Relaxed structures from a DFT study of these cases:
- a Zn vacancy near the interface of amorphous HfO2 on amorphous InGaZn4O7
- a Zn vacancy with added H near the interface of amorphous HfO2 on amorphous InGaZn4O7

They can include metastable forms and reference structures, such as a clean host or a free molecule. Learned potentials proposed many of the starting structures, and made any amorphous part.

A periodic cell (Ga11HHf40In11O157Zn43, charge +2, net moment 1 μB), relaxed in r2SCAN:
263
Lattice="11 0 0 0 11 0 0 0 26.5684" pbc="T T T"
O 4.404 8.6 0.161
O 10.97 7.087 0.529
O 2.983 6.456 0.68
In 1.525 2.447 0.899
O 6.795 8.937 0.913
O 9.758 9.456 0.874
Zn 7.342 7.063 1.064
Zn 0.224 10.725 1.056
O 6.191 5.497 1.298
Zn 5.879 1.762 1.483
O 1.338 4.419 1.531
Zn 2.888 8.321 1.484
O 5.173 10.938 1.54
O 1.874 9.895 1.622
In 8.018 10.477 1.552
O 10.899 1.502 2.037
Zn 4.433 5.906 1.979
Zn 10.211 7.867 2.176
Zn 3.352 10.988 2.247
O 7.797 1.387 2.276
O 2.645 1.782 2.543
Zn 5.559 9.102 2.482
O 5.383 3.212 2.634
O 8.925 4.027 2.604
Zn 6.949 4.293 2.65
O 8.459 7.143 2.72
Ga 9.317 2.263 2.754
O 4.312 7.719 2.897
Zn 1.481 5.05 3.327
O 3.466 5.336 3.628
O 7.081 9.879 3.603
O 0.115 6.415 3.653
Zn 0.978 1.713 3.773
In 3.746 3.115 3.831
O 10.225 9.052 3.995
In 9.095 5.57 4.057
O 3.999 10.441 4.085
Zn 8.187 8.48 4.284
Zn 5.805 0.035 4.515
O 9.899 1.729 4.503
O 1.718 3.39 4.533
Ga 3.624 7.002 4.549
O 7.15 4.748 4.594
O 2.183 8.268 4.564
Ga 0.41 7.827 4.809
Zn 10.058 10.803 4.812
O 5.08 1.863 5.032
O 1.222 0.193 5.16
Ga 2.695 9.942 5.21
Zn 6.418 3.193 5.377
O 8.264 7.081 5.593
O 10.01 4.776 5.837
O 4.938 7.205 5.883
Zn 6.544 6.006 6.031
Zn 9.494 2.888 6.093
Zn 1.007 4.458 6.069
O 2.262 5.943 6.174
O 9.027 10.411 6.421
O 0.142 7.777 6.631
O 6.008 10.66 6.56
O 5.303 4.288 6.684
Ga 1.129 1.181 6.754
Zn 4.665 1.242 6.801
O 7.715 2.288 6.788
O 3.183 9.395 6.945
Zn 5.214 8.837 6.997
Ga 7.66 0.413 7.096
O 0.282 2.754 7.05
Zn 3.912 5.481 7.066
In 9.347 6.346 7.241
O 2.841 1.091 7.434
Zn 1.956 7.476 7.543
Zn 10.264 9.304 7.489
O 0.463 10.825 7.894
O 7.376 5.579 7.955
In 6.478 3.62 8.363
O 5.169 1.957 8.53
Ga 2.571 10.419 8.509
O 3.505 6.65 8.592
O 10.489 5.419 8.711
O 9.42 7.966 8.741
O 6.119 8.298 8.797
Zn 0.242 3.645 8.947
O 7.678 0.153 8.97
Zn 3.197 2.283 9.178
O 2.154 3.891 9.166
O 1.952 8.736 9.236
Zn 5.738 0.418 9.568
Ga 0.135 0.551 9.619
Zn 4.077 8.295 9.65
In 7.976 9.143 9.559
O 4.172 10.271 9.6
In 6.303 6.368 9.689
O 10.229 2.108 9.805
O 1.945 0.644 9.911
O 5.192 4.6 9.891
In 3.237 5.332 10.245
Ga 9.938 6.226 10.244
O 7.413 3.311 10.3
Zn 8.104 1.526 10.522
O 10.275 10.194 10.515
O 8.106 6.356 10.869
In 0.9 8.885 11.006
O 3.772 2.212 11.116
O 4.57 7.017 11.096
O 6.295 0.976 11.347
O 10.263 4.55 11.334
Zn 5.599 2.987 11.353
O 0.01 7.112 11.437
In 3.555 0.141 11.571
Zn 8.303 4.451 11.565
O 7.804 9.235 11.592
H 5.944 9.391 11.633
Zn 10.501 2.631 11.698
O 2.293 4.901 12.096
O 5.092 9.512 12.108
Zn 2.403 2.883 12.227
Zn 9.206 10.507 12.16
O 1.876 10.154 12.288
O 8.977 1.487 12.365
Zn 8.047 7.561 12.561
O 2.565 7.7 12.606
Zn 0.419 5.486 12.655
Ga 4.681 7.831 12.83
O 0.82 2.047 12.925
Zn 6.287 0.079 13.132
O 5.173 3.933 13.12
O 6.29 7.05 13.409
O 8.242 4.234 13.494
O 4.276 0.611 13.55
Zn 3.495 4.871 13.65
O 1.775 7.488 13.653
O 9.354 6.885 13.828
O 10.158 9.963 13.768
Ga 8.404 2.425 13.938
Zn 6.461 5.089 13.92
Zn 1.025 10.877 13.868
O 6.71 1.81 14.158
Zn 10.74 8.144 14.246
O 2.886 3.009 14.267
O 7.136 9.688 14.295
O 10.991 4.597 14.411
Hf 4.834 2.32 14.706
O 4.392 8.324 14.69
Hf 0.912 2.791 14.916
Zn 3.974 10.337 15.019
O 9.705 2.023 15.212
O 2.114 9.697 15.175
Hf 9.28 5.394 15.251
O 3.123 5.776 15.251
Hf 8.771 10.239 15.379
O 7.252 5.973 15.512
Hf 6.494 7.923 15.461
O 1.099 0.937 15.552
Hf 2.556 7.682 15.811
O 0.573 7.546 15.928
O 5.055 3.921 15.995
O 8.434 8.403 16.145
O 4.738 0.902 16.182
O 8.197 3.895 16.197
O 7.738 0.571 16.462
O 10.434 9.858 16.464
O 1.703 3.484 16.702
O 5.797 9.316 16.854
Hf 3.332 4.722 17.006
O 5.543 6.798 16.987
Hf 1.358 10.517 17.018
O 9.701 6.066 17.125
Hf 8.819 2.226 17.211
Hf 6.612 4.862 17.325
O 2.891 9.074 17.393
Hf 10.181 8.023 17.47
Hf 5.961 0.243 17.653
O 3.004 6.6 17.677
O 2.083 0.975 18.129
O 10.199 3.587 18.136
O 10.309 1.033 18.156
Hf 4.579 8.138 18.151
O 7.267 2.99 18.288
O 4.831 4.474 18.436
Hf 0.927 2.497 18.518
O 0.36 9.439 18.662
O 7.632 5.918 18.77
O 7.599 0.437 18.94
O 8.789 8.733 18.852
O 4.941 10.035 18.986
O 2.288 4.064 19.128
O 5.172 1.634 19.203
Hf 9.503 5.223 19.203
O 0.253 6.816 19.2
Hf 9.42 10.686 19.535
O 5.604 7.519 19.809
Hf 4.213 3.387 20.034
Hf 7.227 2.097 20.29
Hf 1.677 5.707 20.264
Hf 7.661 7.79 20.258
O 8.616 3.747 20.419
Hf 1.151 8.909 20.409
Hf 4.397 0.118 20.537
O 0.634 2.153 20.512
O 2.438 10.438 20.528
O 2.725 7.568 20.563
O 9.03 1.227 20.776
O 10.886 4.768 20.794
O 8.962 6.514 20.939
O 10.911 10.451 21.048
O 3.334 1.821 21.105
O 5.893 3.518 21.085
O 3.526 5.041 21.201
O 8.387 9.585 21.222
O 6.195 0.603 21.41
Hf 9.989 2.833 21.603
Hf 4.684 7.447 21.66
Hf 1.597 0.86 21.816
O 4.687 9.529 21.859
O 10.993 8.023 22.003
O 6.699 8.071 22.134
O 1.383 5.951 22.356
O 5.742 5.942 22.611
Hf 10.124 5.996 22.558
O 7.856 2.571 22.651
Hf 6.548 10.117 22.718
Hf 9.883 9.876 22.805
O 10.863 1.234 22.939
O 1.673 9.732 22.937
O 1.737 3.28 22.982
Hf 6.553 4.114 22.968
O 10.283 4.018 23.247
Hf 2.974 4.702 23.17
O 3.552 7.278 23.346
O 8.227 5.506 23.423
Hf 1.533 7.743 23.463
O 8.289 10.888 23.541
O 2.427 1.014 23.737
O 4.64 3.515 23.653
O 8.886 8.21 23.699
Hf 7.083 7.122 24.062
O 5.731 0.61 24.2
Hf 0.541 2.499 24.523
O 10.958 6.741 24.459
O 6.038 8.914 24.494
Hf 7.763 1.507 24.659
O 10.804 9.655 24.68
Hf 4.083 1.899 24.866
Zn 9.138 4.134 24.945
O 2.46 5.675 24.894
Hf 1.867 10.454 24.934
O 7.204 3.583 24.967
O 9.552 2.085 25.113
O 5.6 6.122 25.232
O 2.179 8.449 25.267
Hf 3.906 7.16 25.482
O 2.406 2.903 25.621
Hf 9.87 8.096 25.63
O 3.671 0.027 25.754
O 10.978 4.109 25.774
O 8.188 7.035 25.865
O 0.846 0.852 26.042
Hf 5.552 10.175 26.08
Zn 5.92 4.389 26.244
O 7.3 0.341 26.281
O 5.15 2.573 26.396
Hf 1.128 5.59 26.476

A periodic cell (Ga11HHf40In11O157Zn43, charge +2, net moment 1 μB), relaxed in r2SCAN:
263
Lattice="11 0 0 0 11 0 0 0 26.5684" pbc="T T T"
O 4.392 8.605 0.187
O 10.988 7.071 0.527
O 3.005 6.431 0.667
In 1.503 2.44 0.908
O 6.786 8.918 0.938
O 9.755 9.431 0.891
Zn 7.348 7.05 1.079
Zn 0.205 10.716 1.072
O 6.2 5.488 1.307
Zn 5.893 1.762 1.482
O 1.313 4.415 1.516
Zn 2.893 8.296 1.527
O 5.19 10.939 1.543
O 1.887 9.892 1.554
In 8.015 10.454 1.575
O 10.877 1.495 2.049
Zn 4.446 5.907 2.001
Zn 10.21 7.835 2.184
Zn 3.355 10.983 2.216
O 7.791 1.375 2.279
O 2.639 1.768 2.535
Zn 5.548 9.072 2.524
O 5.362 3.214 2.603
O 8.901 4.018 2.661
Zn 6.927 4.29 2.689
O 8.454 7.14 2.739
Ga 9.299 2.254 2.784
O 4.283 7.699 2.921
Zn 1.482 5.071 3.294
O 3.464 5.316 3.63
O 7.079 9.875 3.614
O 0.102 6.412 3.675
Zn 0.97 1.702 3.763
In 3.739 3.109 3.817
O 10.216 9.053 4.008
In 9.061 5.579 4.096
O 4.008 10.448 4.056
Zn 8.175 8.477 4.31
Zn 5.809 0.052 4.512
O 9.888 1.718 4.526
O 1.701 3.392 4.497
O 7.104 4.771 4.631
Ga 3.614 6.945 4.637
O 2.174 8.248 4.556
Ga 0.398 7.835 4.828
Zn 10.056 10.794 4.842
O 5.083 1.883 5.029
O 1.23 0.187 5.131
Ga 2.703 9.924 5.169
Zn 6.387 3.225 5.438
O 8.271 7.085 5.619
O 5.015 7.326 5.809
O 10.005 4.79 5.862
Zn 0.992 4.506 5.977
Zn 9.501 2.895 6.106
Zn 6.462 6.027 6.078
O 2.324 5.943 6.156
O 9.055 10.414 6.472
O 6.036 10.691 6.561
Ga 1.162 1.204 6.704
O 0.164 7.787 6.659
Zn 4.701 1.25 6.807
O 7.729 2.306 6.814
O 5.265 4.322 6.753
O 3.17 9.393 6.91
O 0.323 2.781 7
Zn 5.245 8.865 6.983
Ga 7.685 0.426 7.123
Zn 3.64 5.117 7.346
In 9.36 6.375 7.265
O 2.865 1.126 7.391
Zn 2.051 7.523 7.517
Zn 10.299 9.315 7.546
O 0.505 10.865 7.874
O 7.399 5.59 7.967
In 6.51 3.64 8.387
O 5.207 1.98 8.533
Ga 2.581 10.445 8.457
O 3.544 6.681 8.611
O 10.539 5.478 8.74
Zn 0.383 3.737 8.82
O 9.432 7.989 8.823
O 6.178 8.339 8.803
O 2.37 4.045 8.878
O 7.708 0.185 9.004
Zn 3.243 2.314 9.152
O 1.964 8.779 9.226
O 4.191 10.311 9.469
Zn 5.744 0.419 9.57
Ga 0.196 0.636 9.583
O 10.401 2.249 9.745
In 6.314 6.401 9.664
Zn 4.149 8.368 9.659
In 7.977 9.182 9.661
O 2.006 0.696 9.879
O 5.223 4.619 9.929
Ga 9.936 6.324 10.246
O 7.458 3.366 10.324
In 3.288 5.4 10.303
Zn 8.08 1.56 10.526
O 10.314 10.285 10.463
O 8.096 6.455 10.891
In 0.909 8.927 10.978
O 3.757 2.281 11.087
O 4.612 7.037 11.071
O 6.299 1.037 11.331
Zn 5.597 3.015 11.358
O 10.235 4.659 11.378
In 3.533 0.153 11.536
O 10.982 7.194 11.489
Zn 10.516 2.745 11.628
Zn 8.284 4.552 11.591
O 7.928 9.377 11.712
O 4.941 9.633 11.983
O 2.298 4.939 12.112
Zn 9.411 10.618 12.166
O 9.019 1.563 12.306
Zn 2.438 2.855 12.29
O 1.776 10.257 12.275
Zn 8.042 7.636 12.606
O 2.567 7.791 12.555
Zn 0.415 5.538 12.662
Ga 4.771 7.991 12.696
Zn 6.44 10.666 12.732
O 0.771 2.18 12.928
O 5.174 3.963 13.157
O 6.277 7.067 13.414
O 4.101 0.793 13.508
O 8.23 4.299 13.534
O 1.833 7.577 13.643
Zn 3.5 4.834 13.689
O 10.167 9.932 13.806
Ga 8.383 2.447 13.877
O 9.324 6.907 13.882
Zn 1.031 10.874 13.908
Zn 6.442 5.139 13.962
O 6.728 1.807 14.161
O 2.848 3.062 14.301
Zn 10.793 8.103 14.271
O 7.028 9.604 14.332
O 0.054 4.744 14.533
O 4.398 8.462 14.549
Hf 4.871 2.268 14.671
Hf 0.879 2.802 14.918
Zn 4.048 10.44 14.861
O 9.724 2.091 15.139
H 1.704 5.492 15.178
O 2.214 9.781 15.234
Hf 9.227 5.439 15.294
O 2.664 5.688 15.322
Hf 8.721 10.092 15.37
Hf 6.359 7.916 15.498
O 1.049 0.946 15.555
O 7.064 5.965 15.699
Hf 2.734 7.837 15.746
O 0.7 7.58 15.948
O 4.939 3.942 16
O 8.397 8.302 16.145
O 4.837 0.833 16.161
O 8.216 3.861 16.174
O 10.419 9.808 16.449
O 7.8 0.463 16.489
O 4.649 6.968 16.604
O 1.676 3.464 16.741
O 5.858 9.156 17.04
Hf 1.314 10.522 17.028
Hf 8.898 2.138 17.099
Hf 3.299 4.642 17.203
O 9.765 6.046 17.167
Hf 6.607 4.533 17.332
Hf 10.271 7.999 17.497
O 2.738 8.919 17.497
Hf 5.976 0.138 17.695
O 2.094 0.947 18.116
O 10.32 0.983 18.117
O 10.192 3.524 18.088
O 7.269 2.75 18.193
O 2.886 6.282 18.282
Hf 4.397 8.059 18.318
Hf 0.917 2.446 18.535
O 4.876 4.311 18.483
O 7.55 5.693 18.646
O 0.31 9.534 18.683
O 8.822 8.657 18.838
O 7.553 0.239 19.014
O 4.773 10 18.967
O 2.356 3.886 19.15
Hf 9.43 5.121 19.176
O 5.184 1.552 19.251
O 0.375 7.03 19.263
Hf 9.447 10.609 19.532
O 5.685 7.482 19.806
Hf 4.226 3.284 20.117
Hf 1.835 5.742 20.084
Hf 7.226 1.975 20.298
O 8.611 3.657 20.349
Hf 7.699 7.836 20.309
Hf 1.126 8.84 20.383
O 0.646 2.088 20.522
O 2.857 7.643 20.521
O 2.427 10.397 20.532
Hf 4.381 0.049 20.578
O 9.047 1.169 20.747
O 10.932 4.767 20.656
O 8.959 6.455 20.857
O 5.941 3.448 21.093
O 10.929 10.41 21.067
O 3.352 1.744 21.189
O 3.586 5.042 21.154
O 8.458 9.538 21.22
O 6.204 0.55 21.447
Hf 9.996 2.78 21.578
Hf 4.729 7.43 21.676
Hf 1.589 0.773 21.837
O 4.696 9.501 21.903
O 10.977 8.026 22.025
O 6.723 8.075 22.169
O 1.431 5.997 22.258
Hf 10.218 5.954 22.44
O 7.91 2.557 22.633
O 5.778 5.918 22.615
Hf 9.9 9.888 22.843
Hf 6.527 10.114 22.815
O 10.854 1.221 22.93
O 1.785 3.329 23.018
Hf 6.591 4.096 22.956
O 1.679 9.74 22.975
Hf 3.014 4.754 23.139
O 10.328 4.009 23.167
O 3.574 7.253 23.333
O 8.287 5.524 23.384
Hf 1.544 7.733 23.466
O 8.293 10.921 23.521
O 4.66 3.516 23.636
O 2.368 1.03 23.782
O 8.84 8.299 23.774
Hf 7.118 7.099 24.087
O 5.738 0.582 24.215
O 10.952 6.74 24.413
Hf 0.585 2.491 24.508
O 6.004 8.873 24.535
Hf 7.79 1.514 24.684
O 10.817 9.66 24.715
Hf 4.077 1.92 24.87
O 7.235 3.595 24.941
Zn 9.181 4.169 24.876
O 2.463 5.696 24.865
Hf 1.872 10.445 24.988
O 9.578 2.104 25.091
O 5.615 6.111 25.239
O 2.196 8.432 25.266
Hf 3.93 7.17 25.49
Hf 9.878 8.082 25.634
O 2.432 2.903 25.659
O 0.008 4.117 25.719
O 3.684 0.042 25.76
O 8.212 6.987 25.884
O 0.84 0.859 26.065
Hf 5.553 10.171 26.114
Zn 5.951 4.388 26.246
O 7.333 0.314 26.279
O 5.205 2.56 26.365
Hf 1.149 5.586 26.461

A periodic cell (Ga11HHf40In11O157Zn43, charge +2, net moment 1 μB), relaxed in r2SCAN:
263
Lattice="11 0 0 0 11 0 0 0 26.5684" pbc="T T T"
O 4.41 8.604 0.148
O 10.971 7.09 0.533
O 2.985 6.459 0.674
In 1.526 2.454 0.897
O 6.801 8.941 0.9
O 9.758 9.46 0.876
Zn 7.338 7.064 1.062
Zn 0.221 10.731 1.051
O 6.188 5.497 1.297
Zn 5.873 1.768 1.486
O 1.347 4.426 1.531
Zn 2.887 8.328 1.463
O 5.173 10.941 1.536
O 1.874 9.899 1.609
In 8.019 10.482 1.551
O 10.894 1.508 2.032
Zn 4.424 5.895 1.971
Zn 10.203 7.867 2.178
Zn 3.35 10.99 2.24
O 7.789 1.391 2.277
O 2.639 1.782 2.544
Zn 5.566 9.109 2.465
O 5.369 3.217 2.638
O 8.916 4.027 2.603
Zn 6.94 4.291 2.651
O 8.45 7.145 2.721
Ga 9.311 2.264 2.751
O 4.322 7.724 2.87
Zn 1.474 5.049 3.333
O 3.458 5.348 3.636
O 7.078 9.88 3.599
O 0.102 6.404 3.651
Zn 0.97 1.71 3.772
In 3.734 3.115 3.838
O 10.225 9.042 3.994
In 9.081 5.568 4.056
O 3.986 10.431 4.076
Zn 8.181 8.481 4.29
Zn 5.789 0.029 4.509
O 9.892 1.721 4.498
O 1.707 3.389 4.535
Ga 3.648 7.027 4.514
O 7.137 4.745 4.593
O 2.181 8.253 4.553
Ga 0.408 7.81 4.807
Zn 10.047 10.796 4.804
O 5.061 1.857 5.035
O 1.208 0.186 5.157
Ga 2.679 9.935 5.201
Zn 6.4 3.189 5.372
O 8.252 7.076 5.595
O 9.988 4.762 5.833
O 4.927 7.203 5.874
Zn 6.533 6.002 6.035
Zn 9.476 2.877 6.088
Zn 0.984 4.441 6.084
O 2.217 5.918 6.23
O 8.993 10.386 6.4
O 5.987 10.65 6.548
O 0.126 7.76 6.622
O 5.291 4.29 6.681
Ga 1.112 1.169 6.756
Zn 4.648 1.231 6.807
O 7.698 2.278 6.775
O 3.162 9.382 6.932
Zn 5.188 8.835 6.993
Ga 7.637 0.406 7.077
O 0.261 2.739 7.055
Zn 3.895 5.48 7.057
In 9.336 6.328 7.239
O 2.821 1.078 7.435
Zn 10.254 9.29 7.453
Zn 1.946 7.457 7.562
O 0.419 10.818 7.883
O 7.361 5.575 7.959
In 6.458 3.612 8.358
O 5.163 1.942 8.531
Ga 2.562 10.399 8.503
O 3.532 6.65 8.606
O 10.479 5.393 8.706
O 9.426 7.954 8.736
O 6.132 8.275 8.773
Zn 0.242 3.62 8.948
O 7.668 0.145 8.953
Zn 3.183 2.241 9.21
O 2.147 3.857 9.204
O 1.925 8.72 9.219
In 7.962 9.141 9.467
O 4.172 10.259 9.548
Zn 5.727 0.421 9.612
Ga 0.113 0.518 9.616
In 6.289 6.346 9.701
Zn 4.123 8.304 9.673
O 10.215 2.081 9.822
O 1.919 0.603 9.904
O 5.182 4.571 9.912
In 3.233 5.328 10.248
Ga 9.946 6.193 10.244
O 7.435 3.333 10.263
Zn 8.147 1.558 10.487
O 10.219 10.166 10.517
O 8.114 6.35 10.87
In 0.892 8.868 10.996
O 3.792 2.122 11.128
O 4.594 7.015 11.1
O 6.376 1.013 11.337
O 10.269 4.541 11.343
Zn 5.604 2.969 11.351
O 10.998 7.101 11.433
In 3.592 0.035 11.6
Zn 8.307 4.424 11.567
O 7.797 9.191 11.573
Zn 10.538 2.633 11.71
H 6.818 9.37 11.754
O 2.296 4.874 12.092
O 5.176 9.583 12.055
Zn 2.448 2.842 12.239
Zn 9.26 10.58 12.179
O 1.833 10.154 12.275
O 8.995 1.517 12.372
Zn 8.084 7.432 12.584
O 2.572 7.722 12.591
Zn 0.433 5.485 12.663
Ga 4.753 7.962 12.78
O 0.843 2.029 12.937
Zn 6.21 0.07 13.119
O 5.175 3.931 13.115
O 6.314 7.072 13.4
O 8.234 4.237 13.494
O 4.238 0.639 13.584
Zn 3.501 4.89 13.636
O 1.789 7.479 13.639
O 9.413 6.877 13.841
O 10.157 9.963 13.767
Ga 8.393 2.426 13.949
Zn 6.447 5.097 13.924
Zn 1.035 10.899 13.866
O 6.702 1.798 14.153
O 2.892 3.029 14.279
Zn 10.779 8.162 14.263
O 7.164 9.692 14.274
O 10.995 4.585 14.413
Hf 4.837 2.328 14.716
O 4.419 8.345 14.686
Hf 0.93 2.796 14.922
Zn 3.982 10.341 15.035
O 9.697 2.014 15.218
O 3.139 5.782 15.247
O 2.112 9.703 15.162
Hf 9.289 5.382 15.26
Hf 8.775 10.246 15.382
O 7.264 5.98 15.5
Hf 6.505 7.932 15.454
O 1.101 0.945 15.564
Hf 2.581 7.691 15.792
O 0.597 7.548 15.94
O 5.069 3.938 15.997
O 8.444 8.408 16.145
O 4.741 0.918 16.201
O 8.195 3.892 16.196
O 7.736 0.573 16.465
O 10.445 9.857 16.463
O 1.714 3.491 16.71
O 5.818 9.325 16.856
Hf 3.341 4.736 17.004
O 5.56 6.805 16.983
Hf 1.369 10.514 17.016
O 9.707 6.064 17.121
Hf 8.821 2.223 17.218
Hf 6.618 4.87 17.326
O 2.921 9.089 17.37
Hf 10.195 8.021 17.469
Hf 5.967 0.249 17.657
O 3.02 6.616 17.67
O 2.086 0.974 18.135
O 10.204 3.587 18.136
Hf 4.594 8.146 18.144
O 10.313 1.032 18.162
O 7.274 3.004 18.295
O 4.838 4.485 18.437
Hf 0.935 2.498 18.518
O 0.387 9.426 18.659
O 7.644 5.933 18.77
O 7.609 0.454 18.94
O 8.806 8.739 18.857
O 4.95 10.04 18.991
O 2.293 4.069 19.133
O 5.18 1.642 19.209
Hf 9.513 5.226 19.203
O 0.247 6.797 19.19
Hf 9.423 10.693 19.54
O 5.608 7.52 19.807
Hf 4.219 3.395 20.033
Hf 7.232 2.107 20.295
Hf 1.677 5.709 20.267
Hf 7.668 7.788 20.252
O 8.622 3.752 20.424
Hf 1.163 8.922 20.419
Hf 4.407 0.126 20.541
O 0.638 2.158 20.513
O 2.447 10.449 20.538
O 2.724 7.571 20.566
O 9.034 1.232 20.784
O 10.89 4.769 20.801
O 8.968 6.516 20.941
O 10.914 10.458 21.047
O 3.342 1.83 21.108
O 5.897 3.527 21.087
O 3.528 5.045 21.206
O 8.386 9.591 21.227
O 6.204 0.609 21.413
Hf 9.994 2.838 21.607
Hf 4.691 7.448 21.658
Hf 1.604 0.874 21.819
O 4.699 9.531 21.857
O 10.997 8.024 22.003
O 6.707 8.067 22.128
O 1.385 5.95 22.36
O 5.744 5.946 22.615
Hf 10.126 5.999 22.56
O 7.858 2.576 22.653
Hf 6.567 10.112 22.706
Hf 9.894 9.881 22.809
O 10.867 1.234 22.943
O 1.665 9.734 22.938
O 1.734 3.271 22.974
Hf 6.554 4.119 22.971
Hf 2.97 4.696 23.169
O 10.286 4.021 23.253
O 3.557 7.289 23.345
O 8.23 5.509 23.424
Hf 1.537 7.742 23.465
O 8.298 10.892 23.542
O 2.436 1.013 23.738
O 4.641 3.518 23.654
O 8.892 8.214 23.701
Hf 7.089 7.125 24.061
O 5.736 0.616 24.203
Hf 0.54 2.501 24.527
O 10.961 6.744 24.463
O 6.051 8.92 24.486
Hf 7.766 1.509 24.657
O 10.805 9.661 24.688
Hf 4.087 1.9 24.866
Zn 9.139 4.137 24.949
O 2.46 5.678 24.889
Hf 1.87 10.456 24.935
O 7.205 3.586 24.97
O 9.554 2.089 25.117
O 5.605 6.125 25.231
O 2.179 8.451 25.268
Hf 3.911 7.161 25.475
O 2.406 2.908 25.617
Hf 9.871 8.099 25.633
O 3.674 0.03 25.755
O 10.98 4.111 25.779
O 8.191 7.033 25.866
O 0.849 0.857 26.041
Hf 5.559 10.181 26.069
Zn 5.922 4.39 26.243
O 7.304 0.346 26.28
O 5.147 2.579 26.4
Hf 1.129 5.595 26.475
